Relaxed structures: F-43m SiC(110) on Fm-3m SrSe(100)

3 cells of SiC(110) on 2 of SrSe(100), with [001] along [011]; the film is strained by +1.6% and −4.2% in the plane and −0.2% along its normal. The learned potential PET-MAD placed the film on the substrate, for up to three pairs of terminations. DFT then relaxed up to 6 Å on each side of the interface, with the rest of the substrate held and the rest of the film rigid, and the same atoms of each slab alone.

The interface (36 C, 12 Se, 36 Si and 12 Sr atoms), relaxed in r2SCAN+rVV10:
96
Lattice="4.4203 0 0 0 8.8405 0 0 0 48" pbc="T T F"
Se 0.001 0.004 6.555
Sr 2.212 2.214 6.637
Se 0.001 4.425 6.555
Sr 2.212 6.634 6.637
Sr 0.005 0.005 9.674
Se 2.211 2.214 9.7
Sr 0.005 4.425 9.674
Se 2.211 6.634 9.7
Se 0 0 12.81
Sr 2.21 2.21 12.81
Se 0 4.42 12.81
Sr 2.21 6.63 12.81
Sr 0 0 15.936
Se 2.21 2.21 15.936
Sr 0 4.42 15.936
Se 2.21 6.63 15.936
Se 0.006 0 18.966
Sr 2.207 2.215 19.063
Se 4.417 4.42 19.117
Sr 2.207 6.625 19.063
Sr 0.01 8.838 22.024
Se 2.272 2.098 22.213
Se 2.272 6.739 22.214
Sr 4.37 4.418 22.361
C 0.583 8.839 24.535
Si 1.533 1.521 24.61
C 0.506 2.985 24.637
C 0.506 5.853 24.637
Si 1.533 7.318 24.61
Si 1.429 4.419 25.017
Si 3.883 8.839 26.015
C 2.753 1.471 26.052
Si 3.856 2.936 26.125
Si 3.856 5.903 26.125
C 2.753 7.367 26.051
C 2.77 4.419 26.207
C 0.515 -0.001 27.618
Si 1.65 1.462 27.629
Si 1.65 7.377 27.628
C 0.524 2.936 27.678
Si 1.631 4.42 27.732
C 0.524 5.903 27.678
C 2.735 1.467 29.176
Si 3.861 2.934 29.199
C 2.75 4.42 29.215
Si 3.861 5.906 29.199
C 2.734 7.372 29.176
Si 3.868 8.84 29.17
Si 1.65 1.473 30.727
C 0.526 2.946 30.727
Si 1.65 4.42 30.727
C 0.526 5.893 30.727
Si 1.65 7.366 30.727
C 0.526 8.84 30.727
Si 3.86 -0.001 32.262
C 2.736 1.472 32.262
Si 3.86 2.946 32.262
C 2.736 4.419 32.262
Si 3.86 5.893 32.262
C 2.736 7.366 32.262
Si 1.65 1.473 33.796
C 0.526 2.946 33.796
Si 1.65 4.42 33.796
C 0.526 5.893 33.796
Si 1.65 7.366 33.796
C 0.526 8.84 33.796
Si 3.86 -0.001 35.33
C 2.736 1.472 35.33
Si 3.86 2.946 35.33
C 2.736 4.419 35.33
Si 3.86 5.893 35.33
C 2.736 7.366 35.33
Si 1.653 1.471 36.864
C 0.528 2.944 36.859
Si 1.653 4.418 36.864
C 0.528 5.891 36.859
Si 1.653 7.364 36.864
C 0.528 8.838 36.859
C 2.731 1.472 38.401
Si 3.857 2.946 38.373
C 2.731 4.419 38.401
Si 3.857 5.892 38.373
C 2.731 7.366 38.401
Si 3.857 8.839 38.373
C 0.548 2.944 39.935
C 0.548 5.891 39.935
C 0.548 8.837 39.935
Si 1.651 1.47 39.982
Si 1.651 4.417 39.982
Si 1.651 7.364 39.982
Si 3.635 2.945 41.2
Si 3.635 5.892 41.2
Si 3.635 8.839 41.2
C 2.753 1.471 41.462
C 2.753 4.418 41.462
C 2.753 7.365 41.462

The strained slab of F-43m SiC(110) alone (36 C and 36 Si atoms), relaxed in r2SCAN+rVV10:
72
Lattice="4.4203 0 0 0 8.8405 0 0 0 30.24" pbc="T T F"
C 0.543 0 6.678
C 0.543 2.946 6.679
C 0.543 5.893 6.679
Si 1.447 1.473 6.927
Si 1.447 4.42 6.927
Si 1.447 7.367 6.927
Si 3.866 -0.001 8.157
C 2.764 1.473 8.205
Si 3.866 2.946 8.157
C 2.764 4.42 8.205
Si 3.866 5.893 8.157
C 2.764 7.366 8.204
C 0.518 -0.001 9.745
C 0.518 2.946 9.745
C 0.518 5.893 9.745
Si 1.642 1.473 9.764
Si 1.642 4.42 9.764
Si 1.642 7.366 9.764
Si 3.864 0 11.279
C 2.74 1.473 11.284
Si 3.864 2.946 11.279
C 2.74 4.42 11.284
Si 3.864 5.893 11.279
C 2.74 7.367 11.284
C 0.527 0 12.818
Si 1.651 1.474 12.818
C 0.527 2.947 12.818
Si 1.651 4.42 12.818
C 0.527 5.894 12.818
Si 1.651 7.367 12.818
Si 3.861 0 14.353
C 2.737 1.473 14.353
Si 3.861 2.947 14.353
C 2.737 4.42 14.353
Si 3.861 5.894 14.353
C 2.737 7.367 14.353
C 0.527 0 15.887
Si 1.651 1.474 15.887
C 0.527 2.947 15.887
Si 1.651 4.42 15.887
C 0.527 5.894 15.887
Si 1.651 7.367 15.887
Si 3.861 0 17.421
C 2.737 1.473 17.421
Si 3.861 2.947 17.421
C 2.737 4.42 17.421
Si 3.861 5.894 17.421
C 2.737 7.367 17.421
Si 1.653 1.472 18.956
C 0.529 2.945 18.95
Si 1.653 4.418 18.956
C 0.529 5.892 18.95
Si 1.653 7.365 18.956
C 0.529 8.838 18.95
Si 3.858 0 20.464
C 2.732 1.473 20.492
Si 3.858 2.947 20.464
C 2.732 4.42 20.492
Si 3.858 5.893 20.464
C 2.732 7.367 20.492
C 0.549 2.945 22.026
C 0.549 5.892 22.026
C 0.549 8.838 22.026
Si 1.652 1.471 22.073
Si 1.652 4.418 22.073
Si 1.652 7.365 22.073
Si 3.636 -0.001 23.291
Si 3.636 2.946 23.291
Si 3.636 5.893 23.291
C 2.754 1.472 23.553
C 2.754 4.419 23.553
C 2.754 7.366 23.553
